Relaxed structures: Pmmn Ag3Sn(100) on P63/mmc NiAs(10-11)

2 cells of Ag3Sn(100) on 3 of NiAs(10-11), with [011] along [1-10-1]; the film is strained by +4.4% and −2.2% in the plane and −0.8% along its normal. The learned potential PET-MAD placed the film on the substrate, for up to three pairs of terminations. DFT then relaxed up to 6 Å on each side of the interface, with the rest of the substrate held and the rest of the film rigid, and the same atoms of each slab alone.

The interface (30 Ag, 30 As, 30 Ni and 10 Sn atoms), relaxed in r2SCAN+rVV10:
100
Lattice="-5.3902 -5.8887 0 5.3902 -5.8887 0 0 0 38.4" pbc="T T F"
As -0.002 -11.712 7.569
As -1.798 -5.824 7.569
As 1.795 -5.824 7.569
As -0.001 -8.717 7.961
Ni -3.595 -4.292 8.022
Ni -0.002 -4.292 8.022
Ni 3.592 -4.292 8.022
As -1.798 -2.829 7.961
As 1.796 -2.829 7.961
Ni -3.597 -6.552 9.073
Ni -0.003 -6.552 9.073
Ni 3.59 -6.552 9.073
As -3.592 -4.453 10.28
As 0.001 -4.453 10.28
As 3.595 -4.453 10.28
Ni 0.001 -8.713 10.411
Ni -1.796 -2.824 10.411
Ni 1.798 -2.824 10.411
As -1.797 -7.059 10.574
As 1.796 -7.059 10.574
As -0.001 -1.17 10.574
Ni -0.002 -10.819 11.789
Ni -1.798 -4.93 11.789
Ni 1.795 -4.93 11.789
As 0 -8.665 12.833
As -1.797 -2.776 12.833
As 1.797 -2.776 12.833
Ni -1.797 -7.056 13.053
Ni 1.797 -7.056 13.053
Ni 0 -1.167 13.053
As -3.593 -5.447 13.273
As 0 -5.447 13.273
As 3.594 -5.447 13.273
Ni -1.859 -9.196 14.373
Ni 1.808 -9.156 14.365
Ni 0.056 -3.311 14.371
As -1.808 -7.106 15.541
As 1.801 -6.944 15.452
Ni -3.611 -5.472 15.576
As 0.006 -1.245 15.56
Ni 3.702 -5.45 15.69
Ni -0.087 -5.433 15.71
As -0.007 -9.652 15.83
As -1.791 -3.764 15.85
As 1.8 -3.878 15.991
Ni 0.131 -7.577 17.013
Ni 3.461 -7.57 17.042
Ni -3.593 -7.576 17.136
As -3.597 -5.21 17.854
As -0.08 -5.518 18.226
As 3.717 -5.49 18.205
Ni -0.079 -9.705 18.251
Ni -1.695 -3.823 18.258
Ni 1.825 -3.853 18.422
As 1.802 -8.35 18.644
As -1.774 -8.159 18.642
As 0.015 -2.306 18.705
Ni 1.85 -6.19 19.252
Ni -2.125 -6.017 19.331
Ni -5.059 -6.041 19.358
Ag -0.808 -9.503 21.032
Ag -3.377 -7.857 21.012
Ag -1.128 -3.628 21.053
Sn 1.624 -4.741 21.233
Ag 1.734 -7.985 21.28
Ag 4.085 -6.483 21.275
Sn -3.641 -5.019 21.256
Ag -0.729 -6.551 21.376
Ag 2.775 -3.458 23.503
Sn 0.044 -2.034 23.469
Ag -0.15 -10.91 23.561
Sn 0.026 -7.976 23.636
Ag -2.701 -6.442 23.595
Ag 2.611 -6.405 23.632
Ag -0.124 -4.934 23.616
Ag -2.658 -3.483 23.575
Ag -0.999 -9.364 25.959
Ag 1.788 -7.899 25.959
Ag -0.993 -6.432 25.96
Ag 4.397 -6.432 25.96
Sn -3.684 -4.954 25.959
Sn 1.707 -4.954 25.959
Ag -0.999 -3.475 25.959
Ag 1.788 -2.01 25.959
Ag -0.038 -10.839 28.328
Sn -0.033 -7.896 28.321
Ag -2.743 -6.388 28.336
Ag 2.647 -6.387 28.336
Ag -0.038 -4.95 28.328
Ag -2.743 -3.517 28.334
Ag 2.647 -3.517 28.334
Sn -0.033 -2.007 28.321
Ag -0.999 -9.383 30.636
Ag -0.991 -6.406 30.636
Ag 4.399 -6.406 30.636
Ag -0.999 -3.494 30.636
Ag 1.788 -7.895 30.676
Ag 1.788 -2.007 30.676
Sn -3.645 -4.949 30.903
Sn 1.745 -4.949 30.903

The strained slab of Pmmn Ag3Sn(100) alone (30 Ag and 10 Sn atoms), relaxed in r2SCAN+rVV10:
40
Lattice="-5.3902 -5.8887 0 5.3902 -5.8887 0 0 0 23.04" pbc="T T F"
Sn -3.627 -4.989 6.63
Sn 1.762 -4.989 6.63
Ag -0.957 -9.421 6.795
Ag 1.806 -7.934 6.763
Ag -0.953 -6.448 6.794
Ag 4.435 -6.447 6.795
Ag -0.956 -3.531 6.795
Ag 1.806 -2.044 6.762
Sn -0.022 -7.935 9.108
Ag -2.704 -6.431 9.117
Ag 2.684 -6.432 9.118
Ag -2.707 -3.55 9.117
Ag 2.682 -3.55 9.117
Sn -0.021 -2.046 9.108
Ag -0.035 -10.879 9.161
Ag -0.035 -4.99 9.16
Ag -0.979 -9.402 11.518
Ag 1.808 -7.936 11.518
Ag -0.973 -6.469 11.519
Ag 4.417 -6.469 11.519
Sn -3.664 -4.991 11.518
Sn 1.727 -4.991 11.518
Ag -0.979 -3.513 11.518
Ag 1.808 -2.048 11.518
Ag -0.018 -10.876 13.887
Sn -0.013 -7.933 13.88
Ag -2.723 -6.425 13.895
Ag 2.667 -6.425 13.895
Ag -0.018 -4.988 13.887
Ag -2.723 -3.554 13.893
Ag 2.667 -3.554 13.893
Sn -0.013 -2.044 13.88
Ag -0.979 -9.42 16.195
Ag 1.808 -7.933 16.235
Ag -0.971 -6.444 16.195
Ag 4.419 -6.443 16.195
Ag -0.979 -3.532 16.195
Ag 1.808 -2.044 16.235
Sn -3.625 -4.987 16.462
Sn 1.765 -4.987 16.462

The interface (30 Ag, 30 As, 30 Ni and 10 Sn atoms), relaxed in r2SCAN+rVV10:
100
Lattice="-5.3902 -5.8887 0 5.3902 -5.8887 0 0 0 38.4" pbc="T T F"
Ni -1.796 -7.946 7.488
Ni 1.798 -7.946 7.488
Ni 0.001 -2.057 7.488
As 0.002 -11.676 7.914
As -1.795 -5.787 7.914
As 1.799 -5.787 7.914
Ni -3.591 -4.389 8.433
Ni 0.002 -4.389 8.433
Ni 3.595 -4.389 8.433
As -0.001 -8.752 8.524
As -1.797 -2.863 8.524
As 1.796 -2.863 8.524
Ni -3.598 -6.554 9.591
Ni -0.004 -6.554 9.591
Ni 3.589 -6.554 9.591
As -3.592 -4.459 10.768
As 0.001 -4.459 10.768
As 3.595 -4.459 10.768
Ni 0.003 -8.693 10.925
Ni -1.794 -2.805 10.925
Ni 1.799 -2.805 10.925
As -1.797 -7.078 11.123
As 1.797 -7.078 11.123
As 0 -1.189 11.123
Ni 0 -10.823 12.242
Ni -1.797 -4.934 12.242
Ni 1.797 -4.934 12.242
As 0 -8.665 13.342
As -1.797 -2.776 13.342
As 1.797 -2.776 13.342
Ni -1.797 -7.056 13.563
Ni 1.797 -7.056 13.563
Ni 0 -1.167 13.563
As -3.593 -5.447 13.783
As 0 -5.447 13.783
As 3.594 -5.447 13.783
Ni -1.838 -9.192 14.853
Ni 1.828 -9.187 14.858
Ni 0.005 -3.304 14.89
As -1.811 -7.047 16.005
As 1.801 -7.033 15.998
As 0.001 -1.169 16.022
Ni -0.015 -5.453 16.19
Ni -3.633 -5.41 16.212
Ni 3.635 -5.405 16.216
As -0.004 -9.639 16.303
As -1.801 -3.863 16.436
As 1.795 -3.862 16.451
Ni -3.544 -7.576 17.538
Ni 3.548 -7.581 17.511
Ni -0.009 -7.555 17.553
Ni -0.001 -9.865 18.584
As -0.01 -5.512 18.727
As -3.554 -5.408 18.674
As 3.539 -5.4 18.684
Ni -1.721 -3.938 18.778
Ni 1.691 -3.928 18.814
As 1.791 -8.301 18.987
As -0.012 -2.191 18.969
As -1.792 -8.335 19.055
Ag -0.076 -9.622 21.307
Sn -0.279 -6.706 21.345
Ag -2.879 -5.234 21.299
Ag 2.428 -5.229 21.252
Ag -0.182 -3.761 21.274
Sn -0.256 -0.7 21.297
Ag -2.99 -8.225 21.419
Ag 2.506 -8.175 21.454
Sn -1.887 -9.655 23.688
Ag 0.732 -8.146 23.736
Ag -2.082 -6.709 23.728
Ag 3.322 -6.677 23.723
Ag -4.603 -5.19 23.704
Ag 0.781 -5.194 23.671
Sn -1.881 -3.773 23.679
Ag 0.706 -2.247 23.699
Ag -0.148 -9.623 26.083
Ag -2.929 -8.156 26.084
Ag 2.461 -8.156 26.084
Sn -0.229 -6.678 26.083
Ag -2.935 -5.199 26.083
Ag 2.455 -5.199 26.083
Ag -0.148 -3.734 26.083
Sn -0.229 -0.789 26.083
Sn -1.969 -9.619 28.445
Sn -1.969 -3.73 28.445
Ag 0.711 -8.111 28.459
Ag -1.974 -6.674 28.452
Ag 3.416 -6.674 28.452
Ag -4.679 -5.24 28.458
Ag 0.711 -5.24 28.458
Ag 0.711 -2.222 28.459
Ag -0.148 -9.619 30.8
Ag -2.927 -8.13 30.759
Ag 2.463 -8.13 30.759
Ag -2.935 -5.218 30.76
Ag 2.456 -5.218 30.76
Ag -0.148 -3.73 30.8
Sn -0.191 -6.673 31.027
Sn -0.191 -0.784 31.027
